Relaxed structures: Fm-3m Ag(110) on Fm-3m SrF2(110)

6 cells of Ag(110) on 3 of SrF2(110), with [1-11] along [1-1-2]; the film is strained by +0.0% and +0.0% in the plane and +0.2% along its normal. The learned potential PET-MAD placed the film on the substrate, for up to three pairs of terminations. DFT then relaxed up to 6 Å on each side of the interface, with the rest of the substrate held and the rest of the film rigid, and the same atoms of each slab alone.

The interface (Ag48F54Sr27), relaxed in r2SCAN+rVV10:
129
Lattice="4.0827 5.7739 0 -8.1655 5.7739 0 0 0 43.2" pbc="T T F"
F -6.123 4.419 7.212
F -2.04 4.419 7.212
F 2.042 4.419 7.212
F -6.123 7.128 7.22
F -2.04 7.128 7.22
F 2.042 7.128 7.22
Sr 0 0 7.348
Sr -4.083 5.774 7.348
Sr 0 5.774 7.348
Sr -2.042 2.887 9.171
Sr 2.04 2.887 9.171
Sr -2.042 8.661 9.171
F 0.001 1.447 9.259
F -4.082 4.326 9.258
F 0.001 4.326 9.258
F -4.082 7.221 9.259
F 0.001 7.221 9.259
F -4.082 10.1 9.258
Sr -0.001 0 11.296
F -2.041 1.446 11.262
F -2.041 4.326 11.261
F 2.042 4.326 11.261
Sr -4.083 5.774 11.296
Sr -0.001 5.774 11.296
F -6.124 7.22 11.262
F -2.041 7.22 11.262
F -2.041 10.1 11.261
F 0 1.444 13.317
Sr -2.041 2.887 13.317
Sr 2.041 2.887 13.317
F -4.083 4.33 13.317
F 0 4.33 13.317
F -4.083 7.217 13.317
F 0 7.217 13.317
Sr -2.041 8.661 13.317
F -4.083 10.104 13.317
Sr 0 0 15.359
F -2.041 1.444 15.359
F -6.124 4.33 15.359
F -2.041 4.33 15.359
F 2.041 4.33 15.359
Sr -4.083 5.774 15.359
Sr 0 5.774 15.359
F -6.124 7.217 15.359
F -2.041 7.217 15.359
F 0 1.444 17.4
Sr -2.041 2.887 17.4
Sr 2.041 2.887 17.4
F -4.083 4.33 17.4
F 0 4.33 17.4
F -4.083 7.217 17.4
F 0 7.217 17.4
Sr -2.041 8.661 17.4
F -4.083 10.104 17.4
Sr 0.001 0 19.404
F -2.037 1.445 19.443
F -2.031 4.333 19.434
F 2.036 4.326 19.447
Sr -4.084 5.773 19.418
Sr 0.004 5.775 19.419
F -6.116 7.222 19.447
F -2.049 7.214 19.434
F -2.043 10.103 19.442
F 0.031 1.46 21.423
F -4.057 4.302 21.438
F -0.022 7.244 21.438
F -4.11 10.088 21.423
Sr -2.018 2.893 21.506
F 0.009 4.355 21.474
F -4.087 7.192 21.474
Sr -2.061 8.654 21.506
Sr -6.122 8.66 21.555
Sr -8.162 5.774 23.329
F -6.134 4.392 23.401
Sr -4.077 5.695 23.393
Sr 0.001 5.852 23.394
F 2.056 7.154 23.401
F -1.987 4.373 23.542
F 2.012 4.411 23.545
F -6.087 7.136 23.545
F -2.089 7.173 23.542
Ag -1.352 3.793 25.963
Ag -2.693 7.759 25.96
Ag -4.063 2.887 26.073
Ag 1.478 4.688 26.076
Ag -5.524 6.863 26.078
Ag -8.145 5.773 26.361
Ag -3.401 5.349 27.314
Ag -0.642 6.203 27.314
Ag -6.055 4.334 27.425
Ag 2.015 7.215 27.424
Ag 0.639 2.45 27.511
Ag -4.683 9.1 27.511
Ag -4.061 2.888 28.912
Ag -1.381 3.89 28.876
Ag 1.392 4.824 28.925
Ag -5.432 6.726 28.926
Ag -2.659 7.661 28.875
Ag -8.143 5.775 29.058
Ag -2.033 1.472 30.349
Ag -6.088 4.304 30.349
Ag -3.384 5.299 30.329
Ag -0.655 6.252 30.329
Ag 0.691 2.438 30.371
Ag -4.73 9.113 30.371
Ag -4.06 2.889 31.826
Ag -1.338 3.851 31.826
Ag 1.384 4.813 31.826
Ag -8.143 5.775 31.826
Ag -5.421 6.738 31.826
Ag -2.699 7.7 31.826
Ag -2.015 1.447 33.249
Ag 0.707 2.409 33.249
Ag -6.097 4.334 33.249
Ag -3.376 5.296 33.249
Ag -0.654 6.259 33.249
Ag -4.737 9.146 33.249
Ag -4.058 2.89 34.749
Ag -1.336 3.853 34.749
Ag 1.385 4.815 34.749
Ag -8.141 5.777 34.749
Ag -5.419 6.74 34.749
Ag -2.697 7.702 34.749
Ag -2.019 1.447 36.072
Ag 0.703 2.409 36.072
Ag -6.102 4.334 36.072
Ag -3.38 5.296 36.072
Ag -0.658 6.258 36.072
Ag -4.741 9.145 36.072

The strained slab of Fm-3m Ag(110) alone (Ag48), relaxed in r2SCAN+rVV10:
48
Lattice="4.0827 5.7739 0 -8.1655 5.7739 0 0 0 23.04" pbc="T T F"
Ag -4.06 2.89 6.55
Ag -1.339 3.852 6.55
Ag 1.383 4.814 6.55
Ag -8.143 5.777 6.55
Ag -5.421 6.739 6.55
Ag -2.699 7.701 6.55
Ag -2.017 1.446 7.874
Ag 0.704 2.408 7.874
Ag -6.1 4.333 7.874
Ag -3.378 5.295 7.874
Ag -0.656 6.257 7.874
Ag -4.739 9.144 7.874
Ag -4.058 2.888 9.372
Ag -1.336 3.851 9.372
Ag 1.386 4.813 9.372
Ag -8.141 5.775 9.372
Ag -5.419 6.738 9.372
Ag -2.697 7.7 9.372
Ag -2.018 1.444 10.795
Ag 0.704 2.406 10.795
Ag -6.1 4.331 10.795
Ag -3.378 5.293 10.795
Ag -0.657 6.255 10.795
Ag -4.739 9.142 10.795
Ag -4.059 2.886 12.244
Ag -1.338 3.849 12.244
Ag 1.384 4.811 12.244
Ag -8.142 5.773 12.244
Ag -5.42 6.736 12.244
Ag -2.699 7.698 12.244
Ag -2.014 1.445 13.668
Ag 0.708 2.407 13.668
Ag -6.097 4.332 13.668
Ag -3.375 5.294 13.668
Ag -0.653 6.256 13.668
Ag -4.736 9.143 13.668
Ag -4.058 2.888 15.168
Ag -1.336 3.85 15.168
Ag 1.386 4.813 15.168
Ag -8.14 5.775 15.168
Ag -5.419 6.737 15.168
Ag -2.697 7.7 15.168
Ag -2.018 1.445 16.49
Ag 0.703 2.407 16.49
Ag -6.101 4.332 16.49
Ag -3.379 5.294 16.49
Ag -0.657 6.256 16.49
Ag -4.74 9.143 16.49
